Relaxed structures: Fm-3m ZrB12(100) on P-3m1 BaMg2P2(0001)

3 cells of ZrB12(100) on 5 of BaMg2P2(0001), with [001] along [1-100]; the film is strained by +2.0% and −1.9% in the plane and +0.0% along its normal. The learned potential PET-MAD placed the film on the substrate, for up to three pairs of terminations. DFT then relaxed up to 6 Å on each side of the interface, with the rest of the substrate held and the rest of the film rigid, and the same atoms of each slab alone.

The interface (108 B, 15 Ba, 30 Mg, 30 P and 9 Zr atoms), relaxed in r2SCAN+rVV10:
192
Lattice="0 7.5345 0 -10.8751 -3.7672 0 0 0 46.08" pbc="T T F"
Mg -8.706 -2.51 6.998
Mg -6.531 1.257 6.998
Mg -2.181 1.257 6.998
Mg -4.356 5.025 6.998
Mg -0.006 5.025 6.998
P -6.529 -1.256 7.549
P -8.704 2.511 7.549
P -4.354 2.511 7.549
P -0.004 2.511 7.549
P -2.179 6.279 7.549
Ba -10.874 -3.764 9.73
Ba -8.699 0.003 9.73
Ba -4.349 0.003 9.73
Ba -6.524 3.77 9.73
Ba -2.174 3.77 9.73
P -8.7 -2.511 11.816
P -6.525 1.256 11.816
P -2.175 1.256 11.816
P -4.35 5.023 11.816
P 0 5.023 11.816
Mg -6.525 -1.256 12.574
Mg -8.7 2.511 12.574
Mg -4.35 2.511 12.574
Mg 0 2.511 12.574
Mg -2.175 6.279 12.574
Mg -8.7 -2.511 14.432
Mg -6.525 1.256 14.432
Mg -2.175 1.256 14.432
Mg -4.35 5.023 14.432
Mg 0 5.023 14.432
P -6.525 -1.256 15.191
P -8.7 2.511 15.191
P -4.35 2.511 15.191
P 0 2.511 15.191
P -2.175 6.279 15.191
Ba -8.7 0 17.292
Ba -4.35 0 17.292
Ba 0 0 17.292
Ba -6.525 3.767 17.292
Ba -2.175 3.767 17.292
P -8.7 -2.511 19.394
P -6.525 1.256 19.394
P -2.175 1.256 19.394
P -4.35 5.023 19.394
P 0 5.023 19.394
Mg -6.525 -1.256 20.153
Mg -8.7 2.511 20.153
Mg -4.35 2.511 20.153
Mg 0 2.511 20.153
Mg -2.175 6.279 20.153
Mg -8.7 -2.511 22.01
Mg -6.525 1.256 22.01
Mg -2.175 1.256 22.01
Mg -4.35 5.023 22.01
Mg 0 5.023 22.01
P -6.525 -1.256 22.769
P -8.7 2.511 22.769
P -4.35 2.511 22.769
P 0 2.511 22.769
P -2.175 6.279 22.769
Ba -6.521 3.727 24.787
Ba -8.803 -0.117 24.907
Ba -4.247 -0.135 24.916
Ba -0.025 0.074 24.87
Ba -2.153 3.849 24.887
P -6.506 1.157 26.44
P -10.649 1.464 26.941
P -2.394 1.472 26.924
P -9.013 -2.566 27.345
P -4.171 4.92 27.306
Mg -8.323 1.897 27.941
Mg -4.756 2.084 27.85
Mg -0.506 2.947 27.949
Mg -6.617 -2.132 27.95
Mg -1.624 6.743 27.953
B -6.515 0.371 28.234
B -10.297 2.411 28.893
B -2.754 2.407 28.851
B -3.06 5.349 29
B -10.029 -2.227 29.097
B -9.069 3.782 29.064
B -3.934 3.82 29.059
B -2.153 3.97 29.318
B -0.034 0.167 29.383
B -6.178 -0.72 29.542
B -7.544 0.257 29.451
B -5.865 0.989 29.734
B -2.952 -0.757 30.07
B -10.27 1.204 30.138
B -2.857 1.161 30.065
B -7.559 3.88 30.141
B -5.329 3.877 30.142
B -10.203 -0.845 30.169
B -8.864 0.228 30.434
B -1.438 0.166 30.448
B -0.787 3.936 30.405
B -6.377 5.302 30.364
B -4.362 0.276 30.61
B -6.342 2.449 30.579
B -7.773 -2.38 31.534
B -3.935 -1.219 31.547
B -7.823 2.736 31.548
B -8.976 -1.155 31.558
B -9.027 1.531 31.567
B -1.837 1.514 31.561
B -3.805 1.655 31.579
B -0.554 2.646 31.577
B -5.03 2.928 31.616
B -5.121 5.016 31.569
B -0.538 5.243 31.572
B -1.817 6.391 31.555
Zr -6.755 0.109 31.777
Zr -10.094 3.997 31.835
Zr -2.804 3.999 31.889
B -4.215 0.206 32.637
B -6.459 2.582 32.669
B -10.187 -1.136 32.815
B -8.978 0.191 32.812
B -1.631 0.181 32.791
B -10.196 1.501 32.837
B -7.678 3.942 32.849
B -0.488 3.952 32.838
B -6.488 5.262 32.779
B -5.346 3.966 32.94
B -2.892 6.5 32.905
B -2.862 1.386 32.955
B -10.132 -2.298 34.028
B -6.509 -1.095 34.031
B -7.73 0.186 34.041
B -5.286 0.189 34.044
B -0.48 0.186 34.041
B -6.506 1.469 34.028
B -10.134 2.672 34.031
B -2.884 2.672 34.031
B -8.911 3.956 34.044
B -4.105 3.953 34.041
B -1.661 3.956 34.044
B -2.881 5.237 34.028
B -8.924 -2.306 35.304
B -7.783 -1.071 35.277
B -5.232 -1.071 35.274
Zr -10.13 0.191 35.341
Zr -2.88 0.191 35.341
B -7.716 1.458 35.304
B -5.299 1.461 35.304
B -0.466 1.458 35.304
B -8.858 2.696 35.274
B -4.158 2.697 35.277
B -1.607 2.696 35.274
Zr -6.505 3.959 35.341
B -4.091 5.225 35.304
B -1.674 5.228 35.304
B -0.533 6.464 35.277
B -6.507 -1.108 36.468
B -10.132 2.659 36.468
B -2.882 2.659 36.468
B -10.133 -2.339 36.602
B -7.763 0.163 36.555
B -5.253 0.163 36.553
B -0.513 0.163 36.555
B -6.508 1.428 36.602
B -8.878 3.93 36.553
B -4.138 3.93 36.555
B -1.628 3.93 36.553
B -2.883 5.195 36.602
B -10.132 1.423 37.617
B -2.882 1.423 37.617
B -6.507 5.191 37.617
B -10.132 -1.251 37.935
B -8.894 0.169 37.86
B -4.119 0.166 37.855
B -1.644 0.169 37.86
B -6.507 2.516 37.935
B -7.744 3.933 37.855
B -5.269 3.936 37.86
B -0.494 3.933 37.855
B -2.882 6.284 37.935
Zr -6.505 0.129 38.664
Zr -10.13 3.897 38.664
Zr -2.88 3.897 38.664
B -8.657 -1.253 38.821
B -4.361 -1.255 38.818
B -7.986 2.512 38.818
B -5.032 2.514 38.821
B -0.736 2.512 38.818
B -1.407 6.281 38.821
B -7.389 -2.277 39.095
B -9.254 1.49 39.099
B -3.764 1.49 39.095
B -2.004 1.49 39.099
B -5.629 5.258 39.099
B -0.139 5.257 39.095

The strained slab of Fm-3m ZrB12(100) alone (108 B and 9 Zr atoms), relaxed in r2SCAN+rVV10:
117
Lattice="0 7.5345 0 -10.8751 -3.7672 0 0 0 23.04" pbc="T T F"
B -10.143 -2.213 6.688
B -6.515 -1.248 6.672
B -7.341 0.152 6.658
B -5.689 0.153 6.662
B -0.091 0.152 6.658
B -6.518 1.555 6.688
B -10.14 2.519 6.672
B -2.89 2.519 6.672
B -9.315 3.92 6.662
B -3.716 3.919 6.658
B -2.064 3.92 6.663
B -2.893 5.322 6.688
B -10.14 -0.803 7.484
B -2.89 -0.803 7.484
B -10.139 1.111 7.473
B -2.889 1.111 7.473
B -6.515 2.964 7.484
B -6.514 4.879 7.473
B -8.715 0.156 7.67
B -4.315 0.159 7.673
B -1.465 0.156 7.67
B -7.94 3.927 7.673
B -5.09 3.923 7.67
B -0.69 3.926 7.673
B -7.717 -2.326 8.879
B -8.915 -1.118 8.879
B -4.117 -1.12 8.877
B -8.932 1.44 8.876
B -4.092 1.442 8.879
B -1.682 1.44 8.876
B -7.742 2.647 8.877
B -5.29 2.649 8.879
B -0.492 2.647 8.877
B -5.306 5.207 8.876
B -0.467 5.209 8.879
B -1.665 6.416 8.879
Zr -6.515 0.168 9.184
Zr -10.14 3.935 9.184
Zr -2.89 3.935 9.184
B -10.14 -1.155 10.129
B -10.138 1.463 10.145
B -2.888 1.463 10.145
B -6.515 2.612 10.129
B -6.513 5.23 10.145
B -2.89 6.379 10.129
B -8.945 0.161 10.171
B -4.085 0.157 10.17
B -1.695 0.161 10.171
B -7.71 3.924 10.17
B -5.32 3.929 10.171
B -0.46 3.924 10.17
B -10.138 -2.328 11.345
B -6.515 -1.126 11.348
B -6.513 1.439 11.345
B -10.14 2.642 11.348
B -2.89 2.642 11.348
B -2.888 5.206 11.345
B -7.736 0.156 11.358
B -5.292 0.159 11.361
B -0.486 0.156 11.358
B -8.917 3.926 11.361
B -4.111 3.923 11.358
B -1.667 3.926 11.361
B -8.93 -2.337 12.621
B -7.789 -1.101 12.595
B -5.239 -1.102 12.592
B -7.722 1.428 12.621
B -5.305 1.431 12.621
B -0.472 1.428 12.621
B -8.864 2.666 12.592
B -4.164 2.666 12.595
B -1.614 2.666 12.592
B -4.098 5.195 12.621
B -1.68 5.198 12.621
B -0.539 6.434 12.595
Zr -10.136 0.161 12.659
Zr -2.886 0.161 12.659
Zr -6.511 3.928 12.659
B -6.513 -1.139 13.785
B -10.138 2.629 13.785
B -2.888 2.629 13.785
B -10.139 -2.369 13.919
B -7.769 0.132 13.872
B -5.259 0.133 13.87
B -0.519 0.132 13.872
B -6.514 1.398 13.919
B -8.884 3.9 13.87
B -4.144 3.899 13.872
B -1.634 3.9 13.87
B -2.889 5.165 13.919
B -10.138 1.393 14.934
B -2.888 1.393 14.934
B -6.513 5.16 14.934
B -8.9 0.138 15.177
B -4.125 0.136 15.172
B -1.65 0.138 15.177
B -7.75 3.903 15.172
B -5.275 3.905 15.177
B -0.5 3.903 15.172
B -10.138 -1.281 15.252
B -6.513 2.486 15.252
B -2.888 6.253 15.252
Zr -6.511 0.099 15.982
Zr -10.136 3.866 15.982
Zr -2.886 3.866 15.982
B -8.663 -1.284 16.138
B -4.367 -1.285 16.136
B -7.992 2.482 16.136
B -5.038 2.484 16.138
B -0.742 2.482 16.136
B -1.413 6.251 16.138
B -7.395 -2.308 16.412
B -9.26 1.46 16.416
B -3.771 1.459 16.412
B -2.01 1.46 16.416
B -5.636 5.227 16.416
B -0.145 5.227 16.412

The interface (108 B, 15 Ba, 30 Mg, 30 P and 9 Zr atoms), relaxed in r2SCAN+rVV10:
192
Lattice="0 7.5345 0 -10.8751 -3.7672 0 0 0 46.08" pbc="T T F"
Mg -8.706 -2.51 6.77
Mg -6.531 1.257 6.77
Mg -2.181 1.257 6.77
Mg -4.356 5.025 6.77
Mg -0.006 5.025 6.77
P -6.529 -1.256 7.322
P -8.704 2.511 7.322
P -4.354 2.511 7.322
P -0.004 2.511 7.322
P -2.179 6.279 7.322
Ba -10.874 -3.764 9.503
Ba -8.699 0.003 9.503
Ba -4.349 0.003 9.503
Ba -6.524 3.77 9.503
Ba -2.174 3.77 9.503
P -8.7 -2.511 11.588
P -6.525 1.256 11.588
P -2.175 1.256 11.588
P -4.35 5.023 11.588
P 0 5.023 11.588
Mg -6.525 -1.256 12.347
Mg -8.7 2.511 12.347
Mg -4.35 2.511 12.347
Mg 0 2.511 12.347
Mg -2.175 6.279 12.347
Mg -8.7 -2.511 14.204
Mg -6.525 1.256 14.204
Mg -2.175 1.256 14.204
Mg -4.35 5.023 14.204
Mg 0 5.023 14.204
P -6.525 -1.256 14.963
P -8.7 2.511 14.963
P -4.35 2.511 14.963
P 0 2.511 14.963
P -2.175 6.279 14.963
Ba -8.7 0 17.065
Ba -4.35 0 17.065
Ba 0 0 17.065
Ba -6.525 3.767 17.065
Ba -2.175 3.767 17.065
P -8.7 -2.511 19.166
P -6.525 1.256 19.166
P -2.175 1.256 19.166
P -4.35 5.023 19.166
P 0 5.023 19.166
Mg -6.525 -1.256 19.925
Mg -8.7 2.511 19.925
Mg -4.35 2.511 19.925
Mg 0 2.511 19.925
Mg -2.175 6.279 19.925
Mg -8.7 -2.511 21.783
Mg -6.525 1.256 21.783
Mg -2.175 1.256 21.783
Mg -4.35 5.023 21.783
Mg 0 5.023 21.783
P -6.525 -1.256 22.542
P -8.7 2.511 22.542
P -4.35 2.511 22.542
P 0 2.511 22.542
P -2.175 6.279 22.542
Ba -10.821 -3.704 24.605
Ba -8.718 -0.035 24.625
Ba -4.33 -0.034 24.622
Ba -2.229 3.831 24.61
Ba -6.526 3.667 24.746
P -2.129 1.316 26.351
P -0.042 5.086 26.35
P -6.522 1.061 26.852
P -8.744 -2.632 27.45
Mg -0.149 2.754 27.432
Mg -2.024 6.52 27.434
Mg -8.816 2.207 27.483
Mg -4.231 2.201 27.485
P -4.296 4.901 27.453
Mg -6.521 -1.376 27.63
B -8.131 -1.805 29.436
B -4.906 5.722 29.434
B -9.267 -0.464 29.659
B -3.786 -0.456 29.657
B -9.002 1.559 29.709
B -4.051 1.556 29.711
B -0.283 3.076 29.721
B -1.894 6.847 29.728
Zr -6.542 0.773 29.912
B -7.983 2.833 29.941
B -5.076 2.824 29.945
Zr -10.173 -3.238 29.982
B -1.492 1.94 29.964
Zr -2.878 4.282 29.976
B -0.688 5.708 29.976
B -6.524 -1.795 30.382
B -7.852 4.395 30.661
B -5.195 4.394 30.655
B -6.528 3.068 30.779
B -10.194 1.916 30.949
B -2.855 1.914 30.95
B -1.603 0.573 30.967
B -0.577 4.335 30.967
B -10.194 -0.7 31.106
B -2.863 -0.701 31.107
B -8.995 0.563 31.064
B -4.055 0.561 31.068
B -6.53 -0.72 31.899
B -6.522 1.896 32.11
B -4.179 4.349 32.099
B -8.871 4.351 32.101
B -10.124 -1.932 32.223
B -7.751 0.571 32.164
B -5.303 0.572 32.164
B -0.485 0.557 32.214
B -10.124 3.069 32.169
B -2.931 3.065 32.172
B -1.695 4.325 32.214
B -2.927 5.602 32.225
B -7.609 -0.8 33.34
B -5.446 -0.797 33.338
B -8.834 -1.976 33.406
Zr -10.213 0.594 33.43
Zr -2.839 0.613 33.427
B -0.527 1.82 33.433
B -7.722 1.854 33.405
B -5.326 1.855 33.406
B -1.678 3.045 33.423
B -8.885 3.081 33.393
B -4.171 3.08 33.394
B -4.219 5.551 33.405
B -1.648 5.59 33.431
B -0.502 6.81 33.422
Zr -6.527 4.246 33.586
B -10.151 -1.938 34.68
B -6.527 -0.729 34.677
B -7.753 0.55 34.665
B -5.299 0.551 34.661
B -0.503 0.55 34.665
B -6.526 1.829 34.68
B -10.152 3.038 34.677
B -2.902 3.038 34.677
B -8.924 4.318 34.661
B -4.128 4.318 34.665
B -1.674 4.318 34.661
B -2.901 5.596 34.68
B -6.525 -1.92 35.875
B -10.15 -0.747 35.877
B -2.9 -0.747 35.877
B -8.945 0.55 35.879
B -1.695 0.55 35.879
B -4.104 0.55 35.875
B -10.15 1.847 35.875
B -2.9 1.847 35.875
B -6.525 3.021 35.877
B -7.729 4.318 35.875
B -5.32 4.317 35.879
B -0.479 4.318 35.875
Zr -10.149 -3.217 36.903
Zr -6.524 0.551 36.903
Zr -2.899 4.318 36.903
B -7.727 -1.929 37.153
B -8.947 -0.74 37.151
B -4.105 -0.737 37.151
B -8.949 1.841 37.152
B -4.102 1.839 37.153
B -1.699 1.841 37.152
B -7.73 3.03 37.151
B -5.322 3.028 37.151
B -0.48 3.03 37.151
B -5.324 5.608 37.152
B -0.477 5.606 37.153
B -1.697 6.795 37.151
B -8.721 0.552 38.342
B -4.331 0.551 38.349
B -1.471 0.552 38.342
B -7.956 4.319 38.349
B -5.096 4.319 38.342
B -0.706 4.319 38.349
B -10.15 -0.399 38.565
B -2.9 -0.399 38.565
B -10.149 1.504 38.567
B -2.899 1.504 38.567
B -6.525 3.368 38.565
B -6.524 5.271 38.567
B -9.331 -3.217 39.338
B -7.348 0.547 39.333
B -5.706 0.55 39.338
B -0.098 0.547 39.333
B -3.723 4.314 39.333
B -2.081 4.317 39.338
B -10.152 -1.793 39.389
B -6.526 -0.872 39.402
B -6.527 1.974 39.389
B -10.151 2.895 39.402
B -2.901 2.895 39.402
B -2.902 5.742 39.389

The strained slab of Fm-3m ZrB12(100) alone (108 B and 9 Zr atoms), relaxed in r2SCAN+rVV10:
117
Lattice="0 7.5345 0 -10.8751 -3.7672 0 0 0 23.04" pbc="T T F"
B -1.65 -0.342 6.623
B -1.641 1.412 6.619
B -7.505 -2.202 6.712
B -7.503 3.286 6.705
B -5.518 3.267 6.714
B -5.51 5.352 6.719
B -8.666 -0.995 6.929
B -4.346 -0.956 6.935
B -4.35 2.043 6.94
B -8.655 2.069 6.923
B -0.718 2.779 6.863
B -0.708 5.839 6.875
Zr -2.948 4.315 7.024
Zr -10.146 -3.23 7.064
Zr -6.542 0.53 7.069
B -0.58 4.306 7.678
B -10.137 -0.829 7.787
B -2.924 -0.807 7.845
B -8.852 0.538 7.759
B -4.238 0.541 7.816
B -10.127 1.908 7.783
B -2.916 1.896 7.83
B -6.514 -1.926 8.098
B -1.821 0.541 8.112
B -6.522 3.003 8.095
B -7.737 4.306 8.104
B -5.301 4.308 8.104
B -10.172 -1.933 9.147
B -10.174 3.007 9.146
B -2.862 3.029 9.131
B -1.607 4.307 9.115
B -2.86 5.585 9.137
B -6.53 -0.706 9.225
B -7.804 0.537 9.18
B -5.265 0.539 9.199
B -0.551 0.537 9.241
B -6.529 1.781 9.223
B -8.943 4.306 9.23
B -4.095 4.305 9.225
B -8.951 -1.928 10.443
B -7.793 -0.713 10.446
B -5.254 -0.717 10.444
B -7.789 1.785 10.445
B -5.253 1.796 10.443
B -8.953 3.002 10.44
B -4.077 3.001 10.433
B -1.645 3.057 10.416
Zr -6.512 4.321 10.415
B -4.078 5.602 10.435
B -1.64 5.553 10.421
B -0.477 1.841 10.453
B -0.48 6.765 10.455
Zr -10.136 0.538 10.589
Zr -2.894 0.525 10.577
B -10.137 -1.952 11.72
B -6.513 -0.743 11.716
B -7.739 0.536 11.704
B -5.285 0.537 11.701
B -0.489 0.536 11.704
B -6.512 1.815 11.72
B -10.138 3.024 11.716
B -2.888 3.024 11.716
B -8.91 4.304 11.701
B -4.114 4.303 11.704
B -1.66 4.304 11.701
B -2.886 5.582 11.72
B -6.511 -1.935 12.914
B -10.136 -0.761 12.916
B -2.886 -0.761 12.916
B -8.931 0.535 12.918
B -4.09 0.536 12.915
B -1.681 0.535 12.918
B -10.136 1.833 12.914
B -2.886 1.833 12.914
B -6.511 3.006 12.916
B -7.715 4.303 12.915
B -5.306 4.303 12.918
B -0.465 4.303 12.915
Zr -10.135 -3.231 13.942
Zr -6.51 0.536 13.942
Zr -2.885 4.303 13.942
B -7.713 -1.943 14.192
B -8.933 -0.754 14.19
B -4.091 -0.751 14.19
B -8.935 1.826 14.191
B -4.088 1.824 14.192
B -1.685 1.826 14.191
B -7.716 3.016 14.19
B -5.308 3.013 14.19
B -0.466 3.016 14.19
B -5.31 5.594 14.191
B -0.463 5.591 14.192
B -1.683 6.781 14.19
B -8.707 0.537 15.381
B -4.317 0.537 15.389
B -1.457 0.537 15.381
B -7.942 4.304 15.389
B -5.082 4.305 15.381
B -0.692 4.305 15.389
B -10.136 -0.414 15.605
B -2.886 -0.414 15.605
B -10.135 1.489 15.607
B -2.885 1.489 15.607
B -6.511 3.353 15.605
B -6.51 5.257 15.607
B -10.138 -1.807 16.429
B -6.512 -0.886 16.441
B -7.334 0.533 16.373
B -5.692 0.535 16.377
B -0.084 0.533 16.373
B -6.512 1.96 16.429
B -10.137 2.881 16.441
B -2.887 2.881 16.441
B -9.317 4.303 16.377
B -3.709 4.3 16.373
B -2.067 4.303 16.377
B -2.888 5.727 16.429
